Relaxed surfaces of AlTaBaSrO6 (F-43m)

Miller indices refer to the conventional cell with roughly a = 7.9 Å. A slab's termination, or an adsorbate's site, needn't be the most stable one. Unless it was free, the lattice is the bulk crystal's, which may come from another functional.

A (110) slab (8 Al, 8 Ba, 48 O, 8 Sr and 8 Ta atoms), relaxed in r2SCAN:
80
Lattice="9.656 0 0 3.2187 9.1037 0 0 0 26.9855" pbc="T T F"
O 8.901 1.216 7.924
O 5.646 5.695 7.943
O 7.442 3.639 8.02
O 3.965 8.047 7.99
O 5.91 0.831 8.754
Ba 5.028 3.337 8.874
Ba 11.164 8.176 8.867
Ta 8.431 2.529 9.064
O 10.124 3.472 9.093
O 3.023 5.586 9.073
Ta 4.688 6.76 9.055
O 6.49 8.033 9.222
Sr 1.468 0.852 9.283
Sr 7.722 5.73 9.315
Al 7.882 9.085 9.581
Al 1.675 4.644 9.681
O 3.856 1.24 10.541
O 10.29 5.808 10.459
O 8.838 1.14 10.631
O 7.277 3.385 10.683
O 5.57 5.613 10.685
O 3.961 7.935 10.742
O 8.783 8.045 10.697
O 2.467 3.617 10.843
Sr 6.55 1.217 11.988
Al 6.413 4.531 11.992
O 7.999 5.676 12.044
O 11.236 7.992 12.04
Al 12.827 9.095 12
O 1.566 1.151 12.059
Ta 3.225 2.283 12.117
O 4.901 3.347 12.102
Ba 9.629 3.396 12.121
Sr 3.334 5.767 12.107
Ta 9.635 6.86 12.061
Ba 6.333 7.926 12.06
O 4.043 1.089 13.446
O 8.806 1.115 13.397
O 10.491 5.647 13.367
O 5.603 5.68 13.421
O 7.245 3.451 13.524
O 8.807 7.93 13.482
O 3.961 7.989 13.52
O 2.419 3.37 13.562
Ta 8.076 2.23 14.835
Ba 4.828 3.378 14.828
Sr 8.157 5.758 14.816
Ta 4.846 6.829 14.843
O 6.422 1.092 14.871
O 9.695 3.369 14.861
O 3.216 5.632 14.891
Ba 11.185 7.875 14.854
O 6.394 8.04 14.853
Al 8.013 9.08 14.92
Sr 1.737 1.212 14.953
Al 1.613 4.49 14.951
O 5.822 5.67 16.145
O 8.924 1.039 16.192
O 10.415 5.629 16.178
O 8.765 7.919 16.223
O 4.025 1.166 16.263
O 2.421 3.389 16.322
O 7.323 3.23 16.424
O 4.062 7.758 16.42
Al 6.565 4.564 17.259
Al 12.799 8.962 17.34
Sr 6.347 0.817 17.609
Sr 2.921 5.649 17.646
O 11.336 8.009 17.694
Ta 3.589 2.534 17.888
O 5.089 3.761 17.852
O 7.905 5.521 17.862
Ta 9.555 6.719 17.862
Ba 9.835 3.255 18.062
Ba 6.425 8.159 18.052
O 1.142 0.758 18.161
O 4.271 1.22 18.937
O 10.537 5.62 18.931
O 2.526 3.451 19.019
O 8.857 7.974 18.971

A (110) slab (4 Al, 4 Ba, 24 O, 4 Sr and 4 Ta atoms), relaxed in r2SCAN with the first 20 atoms held:
40
Lattice="5.5749 0 0 0 7.8841 0 0 0 25.5739" pbc="T T F"
O 1.376 0 10.723
O 4.199 0 10.723
O 1.412 3.942 10.687
O 4.163 3.942 10.687
Al 0 0 12.099
O 0 1.946 12.099
Ba 2.787 1.971 12.099
Ta 0 3.942 12.099
O 0 5.938 12.099
Sr 2.787 5.913 12.099
O 1.376 0 13.475
O 4.199 0 13.475
O 1.412 3.942 13.511
O 4.163 3.942 13.511
Ta 2.787 0 14.886
Sr 0 1.971 14.886
O 2.787 1.996 14.886
Al 2.787 3.942 14.886
Ba 0 5.913 14.886
O 2.787 5.888 14.886
O 2.097 3.941 7.704
O 3.477 3.941 7.704
O 1.356 -0.001 8.005
O 4.219 -0.001 8.005
Ba 0 5.829 8.508
Sr 0 1.665 9.158
Ta 2.787 7.829 9.177
O 2.787 2.022 9.438
O 2.787 5.832 9.442
Al 2.787 3.909 9.488
O 1.424 7.857 16.418
O 4.151 7.857 16.418
O 1.596 3.956 16.48
O 3.979 3.956 16.48
O 0 1.989 17.522
Ta 0 3.948 17.458
Sr 2.787 5.986 17.596
Al 0 7.864 17.585
O 0 5.887 17.668
Ba 2.787 1.848 18.011

A (100) slab (3 Al, 3 Ba, 18 O, 3 Sr and 3 Ta atoms), relaxed in r2SCAN with the first 10 atoms held:
30
Lattice="5.5749 0 0 0 5.5749 0 0 0 25.6804" pbc="T T F"
Ta 0 0 11.842
O 1.412 1.412 11.842
O 4.163 1.412 11.842
Al 2.787 2.787 11.842
O 1.412 4.163 11.842
O 4.163 4.163 11.842
O 0 0 13.838
Ba 2.787 0 13.813
Sr 0 2.787 13.813
O 2.787 2.787 13.788
O 1.395 1.371 7.883
O 4.18 1.371 7.883
O 1.395 4.204 7.883
O 4.18 4.204 7.883
Al 0 0 8.019
Ta 2.787 2.787 7.976
Sr 2.787 0 9.728
O 0 0 9.85
Ba 0 2.787 9.807
O 2.787 2.787 9.865
O 1.375 1.382 15.803
O 4.2 1.382 15.803
Ta 2.787 2.787 15.798
O 1.375 4.193 15.803
O 4.2 4.193 15.803
Al 0 0 15.872
Sr 2.787 0 17.538
O 0 0 17.745
Ba 0 2.787 17.823
O 2.787 2.787 17.777

A (211) slab (7 Al, 7 Ba, 42 O, 7 Sr and 7 Ta atoms), relaxed in r2SCAN with the first 26 atoms held:
70
Lattice="5.5749 0 0 0 13.6556 0 0 0 27.0859" pbc="T T F"
Al 2.787 0 11.934
O 0 3.428 11.913
Sr 2.787 3.414 11.934
Ta 2.787 6.828 11.934
Ba 2.787 10.242 11.934
O 0 10.227 11.954
O 1.412 1.123 12.728
O 4.163 1.123 12.728
O 1.376 7.98 12.749
O 4.199 7.98 12.749
Ta 0 2.276 13.543
Ba 0 5.69 13.543
Al 0 9.104 13.543
Sr 0 12.518 13.543
O 2.787 12.532 13.522
O 2.787 5.675 13.564
O 1.376 10.227 14.337
O 4.199 10.227 14.337
O 1.412 3.428 14.358
O 4.163 3.428 14.358
O 0 7.98 15.132
O 0 1.123 15.173
Ba 2.787 1.138 15.152
Al 2.787 4.552 15.152
Sr 2.787 7.966 15.152
Ta 2.787 11.38 15.152
O 2.789 8.351 7.55
O 2.785 1.25 7.556
Ba 2.794 6.091 8.163
Sr 2.803 12.59 8.684
O 0.004 6 8.848
O 5.557 12.659 8.804
Ta 2.787 2.447 8.917
Al 2.788 9.244 8.959
O 1.313 3.482 9.359
O 4.257 3.489 9.355
O 1.435 10.307 9.442
O 4.14 10.305 9.446
Al 0 4.796 10.146
Ta 0.002 11.424 10.228
Ba 0.001 1.138 10.332
O 2.79 1.217 10.345
Sr 0.001 7.919 10.296
O 2.786 8.008 10.289
O 1.405 5.663 11.132
O 4.172 5.665 11.131
O 1.434 12.597 11.101
O 4.143 12.595 11.111
O 1.435 5.641 15.937
O 4.153 5.622 15.946
O 4.169 12.552 15.945
O 1.386 12.524 15.984
Sr 5.571 3.481 16.616
O 2.802 10.139 16.721
O 2.756 3.481 16.839
Ta 0.007 6.746 16.818
Al 5.573 13.503 16.926
Ba 0.023 10.263 16.966
O 1.446 7.882 17.639
O 4.141 7.868 17.629
O 1.33 1.1 17.707
O 4.297 1.202 17.672
Al 2.804 8.955 18.086
Ta 2.787 2.152 18.177
O 0.013 5.447 18.218
O 5.429 12.383 18.29
Ba 2.79 5.639 18.699
Sr 2.963 12.134 18.665
O 2.85 9.981 19.406
O 2.792 3.145 19.68

A (210) slab (6 Al, 6 Ba, 36 O, 6 Sr and 6 Ta atoms), relaxed in r2SCAN with the first 30 atoms held:
60
Lattice="7.8841 0 0 -3.942 8.8147 0 0 0 27.293" pbc="T T F"
O 0 0.023 11.448
Ba -1.971 4.407 11.437
Sr 1.971 4.407 11.437
O 0 8.792 11.426
Al 0 1.763 12.319
O 1.946 1.763 12.319
Ta 3.942 1.763 12.319
O 5.938 1.763 12.319
O 0 6.182 12.296
O 3.942 6.159 12.341
O 0 3.503 13.189
O 3.942 3.548 13.211
Sr -1.971 7.933 13.2
Ba 1.971 7.933 13.2
O 0 0.893 14.059
O 3.942 0.87 14.104
O -1.996 5.289 14.082
Ta 0 5.289 14.082
O 1.996 5.289 14.082
Al 3.942 5.289 14.082
Ba 1.971 2.644 14.963
Sr 5.913 2.644 14.963
O 3.942 7.029 14.952
O 0 7.074 14.974
Ta 0 0 15.844
O 1.996 0 15.844
Al 3.942 0 15.844
O 5.888 0 15.844
O 3.942 4.419 15.822
O 0 4.396 15.867
O -0.029 2.025 7.854
O 2.108 3.499 8.753
O 5.75 3.469 8.77
Ta 0.047 3.525 8.868
O 3.89 8.068 8.887
Al 3.951 3.692 9.103
Ba 1.931 0.757 9.373
Sr 6.129 0.864 9.653
O 0.027 5.362 9.657
O 3.874 5.257 9.803
Ta 3.92 7.075 10.441
O 3.925 2.548 10.477
O 0.036 2.647 10.545
O -1.889 7.128 10.532
O 1.868 7.157 10.522
Al 0.005 6.938 10.687
O 3.97 1.784 16.64
Sr 2.138 6.142 16.73
O -0.067 1.774 16.752
Ba -1.971 6.26 16.928
Al -0.013 3.412 17.32
O -0.014 8.027 17.594
O 3.992 8.104 17.638
O 1.704 3.512 17.772
Ta 4.02 3.561 17.802
O 6.114 3.564 17.791
Sr 2.146 0.92 18.226
O 3.833 5.27 18.41
Ba 5.761 0.678 18.505
O 3.885 2.371 19.237
